Relaxed point defects in Y5W2O12 (C2/m)

Each is one defect in a periodic cell, named by the atoms that it adds and removes. Nearby atoms may have rearranged, and its site needn't be the most stable one. Unless it was free, the lattice is the bulk crystal's, which may come from another functional.

One O vacancy (O71W12Y30, net moment 6 μB), relaxed in r2SCAN+U:
113
Lattice="-3.826 8.5742 -7.1563 -3.826 -8.5742 -7.1563 -19.9563 0 -14.3105" pbc="T T T"
O -23.031 0 -23.78
O -23.088 -2.854 -23.598
O -23.096 2.869 -23.604
Y -21.059 -0.012 -22.471
Y -23.782 -2.877 -21.495
Y -23.785 2.837 -21.495
O -22.052 -4.308 -20.969
O -22.05 1.403 -20.963
O -22.053 4.286 -20.965
O -22.062 -7.155 -20.926
O -22.033 -1.427 -20.943
O -22.063 7.132 -20.927
Y -20.352 -2.878 -20.495
Y -20.36 2.843 -20.482
O -18.302 0.011 -19.381
Y -22.218 -5.712 -19.174
O -18.37 -2.839 -19.203
Y -22.226 -0.011 -19.174
O -18.371 2.852 -19.202
Y -22.218 5.676 -19.178
O -20.557 -7.193 -18.518
O -20.638 -4.245 -18.515
O -20.576 -1.471 -18.493
O -20.647 1.456 -18.502
O -20.624 4.244 -18.522
O -20.575 7.185 -18.501
W -18.774 -6.956 -17.916
W -18.778 -4.443 -17.91
W -18.789 -1.237 -17.898
W -18.788 1.264 -17.9
W -18.778 4.457 -17.911
W -18.774 6.963 -17.916
O -16.917 -4.244 -17.31
O -17.001 -1.47 -17.314
O -16.928 1.454 -17.305
O -16.936 4.244 -17.296
Y -15.334 -5.719 -16.644
O -19.203 -2.849 -16.609
Y -15.344 -0.013 -16.646
O -13.053 0.028 -16.626
O -19.202 2.861 -16.611
Y -15.335 5.684 -16.636
O -13.148 2.855 -16.452
O -13.136 -2.792 -16.449
O -19.28 0.01 -16.406
Y -17.227 -2.882 -15.323
Y -11.064 -0.023 -15.334
Y -17.217 2.847 -15.338
O -15.532 -7.148 -14.885
O -15.548 -1.428 -14.876
O -15.531 1.405 -14.855
O -15.532 4.289 -14.855
O -15.53 7.125 -14.885
O -15.535 -4.31 -14.849
Y -13.801 -2.891 -14.341
Y -7.658 -0.012 -14.284
Y -13.798 2.849 -14.339
O -12.084 -4.318 -13.812
O -12.057 -1.43 -13.798
O -12.075 1.405 -13.829
O -12.062 4.29 -13.793
Y -10.387 -2.9 -13.352
Y -16.515 -0.012 -13.35
Y -10.38 2.849 -13.35
O -14.463 -2.864 -12.228
O -14.455 2.876 -12.223
O -8.389 -2.854 -12.08
O -14.529 0.001 -12.057
Y -12.23 0.014 -12.052
O -8.39 2.895 -12.064
Y -12.253 -5.724 -12.014
Y -12.253 5.72 -12.03
O -10.594 -7.179 -11.367
O -10.658 -4.247 -11.388
O -10.585 -1.475 -11.369
O -10.684 1.53 -11.381
O -10.586 4.285 -11.375
O -10.676 7.207 -11.369
W -8.809 -6.947 -10.77
W -8.788 -1.256 -10.838
W -8.799 1.318 -10.812
W -8.807 7.02 -10.775
W -8.818 -4.449 -10.745
W -8.818 4.516 -10.741
O -7.024 -7.176 -10.159
O -6.956 -4.246 -10.153
O -7.014 -1.469 -10.234
O -13.148 -1.384 -10.183
O -13.168 1.374 -10.164
O -6.928 1.525 -10.185
O -7.022 4.284 -10.187
Y -5.364 -5.718 -9.509
Y -5.377 0.015 -9.501
Y -5.365 5.716 -9.49
O -9.244 -2.937 -9.409
O -9.256 0.03 -9.383
O -9.244 2.986 -9.418
Y -7.258 -2.892 -8.183
Y -7.262 2.84 -8.19
O -5.574 -1.427 -7.756
O -5.542 -7.158 -7.698
O -5.545 -4.313 -7.713
O -5.551 1.4 -7.72
O -5.568 4.284 -7.739
O -5.527 7.128 -7.675
Y -9.968 -0.014 -7.211
O -8.257 -1.452 -6.673
O -8.242 1.422 -6.653
Y -6.555 -0.022 -6.201
O -4.49 -2.803 -5.076
O -4.479 2.883 -5.073
O -4.558 0.033 -4.922
O -3.12 -1.372 -2.987

One W vacancy (O72W11Y30, net moment 4 μB), relaxed in r2SCAN+U:
113
Lattice="-3.826 8.5742 -7.1563 -3.826 -8.5742 -7.1563 -19.9563 0 -14.3105" pbc="T T T"
O -23.052 -0.028 -23.762
O -23.119 -2.88 -23.556
O -23.137 2.819 -23.624
Y -21.058 -0.059 -22.451
Y -23.765 2.847 -21.458
O -22.05 7.105 -20.956
O -22.071 -7.176 -20.894
O -22.079 -4.311 -20.888
O -22.088 -1.428 -20.908
O -22.009 1.414 -20.944
O -22.011 4.286 -20.947
Y -20.395 -2.874 -20.466
Y -20.3 2.858 -20.534
O -18.308 -0.023 -19.369
O -18.383 -2.892 -19.172
Y -22.215 0.027 -19.175
O -18.369 2.839 -19.192
Y -22.238 5.693 -19.152
Y -22.27 -5.863 -19.039
O -20.519 -7.248 -18.559
O -20.577 -4.307 -18.472
O -20.656 -1.489 -18.484
O -14.442 -1.289 -18.477
O -20.582 1.465 -18.472
O -20.579 4.211 -18.486
O -20.648 7.154 -18.503
W -18.793 -7.038 -17.889
W -18.793 -4.462 -17.889
W -18.793 -1.269 -17.889
W -18.793 1.235 -17.889
W -18.793 4.452 -17.889
W -18.793 6.939 -17.889
O -17.01 -4.307 -17.307
O -16.931 -1.489 -17.294
O -17.004 1.465 -17.306
O -17.007 4.211 -17.293
O -16.938 7.154 -17.275
O -17.067 -7.248 -17.22
Y -15.316 -5.863 -16.74
O -19.204 -2.892 -16.606
O -13.04 -2.839 -16.614
Y -15.372 0.027 -16.603
O -13.078 0.117 -16.576
O -19.217 2.839 -16.587
Y -15.348 5.693 -16.626
O -19.278 -0.023 -16.409
O -13.149 2.968 -16.42
Y -17.192 -2.874 -15.312
Y -11.087 0.01 -15.292
Y -17.286 2.858 -15.245
O -15.515 -7.176 -14.884
O -15.508 -4.311 -14.89
O -15.499 -1.428 -14.871
O -15.577 1.414 -14.835
O -9.395 1.42 -14.821
O -15.576 4.286 -14.832
O -15.536 7.105 -14.823
Y -13.752 -2.913 -14.406
Y -7.667 -0.014 -14.263
Y -13.822 2.847 -14.32
O -12.149 1.384 -13.884
O -12.056 -4.309 -13.815
O -12.041 -1.448 -13.812
O -12.086 7.123 -13.763
O -12.108 4.285 -13.722
Y -10.365 -2.881 -13.328
Y -16.528 -0.059 -13.327
Y -10.463 2.759 -13.236
O -14.467 -2.88 -12.222
O -14.45 2.819 -12.154
Y -12.252 -5.688 -12.064
O -8.34 -0.009 -12.106
O -8.391 3.05 -12.122
O -8.398 -2.791 -12.003
O -14.534 -0.028 -12.017
Y -12.225 0.004 -11.998
Y -12.252 5.751 -12.003
O -10.963 1.619 -11.417
O -10.602 -7.121 -11.325
O -10.68 -4.208 -11.35
O -10.572 -1.454 -11.334
O -10.611 4.324 -11.286
W -8.815 -6.844 -10.734
W -8.815 -4.351 -10.734
W -8.815 -1.034 -10.734
W -8.815 4.151 -10.734
W -8.815 7.169 -10.734
O -7.02 4.324 -10.182
O -7.029 -7.121 -10.143
O -6.95 -4.208 -10.118
O -7.058 -1.454 -10.134
O -6.667 1.619 -10.051
O -9.232 -2.791 -9.464
Y -5.405 0.004 -9.47
Y -5.378 5.751 -9.465
Y -5.378 -5.688 -9.404
O -9.29 -0.009 -9.362
O -9.239 3.05 -9.346
Y -7.167 2.759 -8.232
Y -7.265 -2.881 -8.14
O -5.574 -4.309 -7.652
O -5.59 -1.448 -7.656
O -5.522 4.285 -7.746
O -5.544 7.123 -7.705
O -5.481 1.384 -7.584
Y -9.963 -0.014 -7.204
Y -3.878 -2.913 -7.062
O -8.235 1.42 -6.647
Y -6.543 0.01 -6.176
O -4.481 2.968 -5.048
O -4.59 -2.839 -4.853
O -4.552 0.117 -4.892
O -3.188 -1.289 -2.991
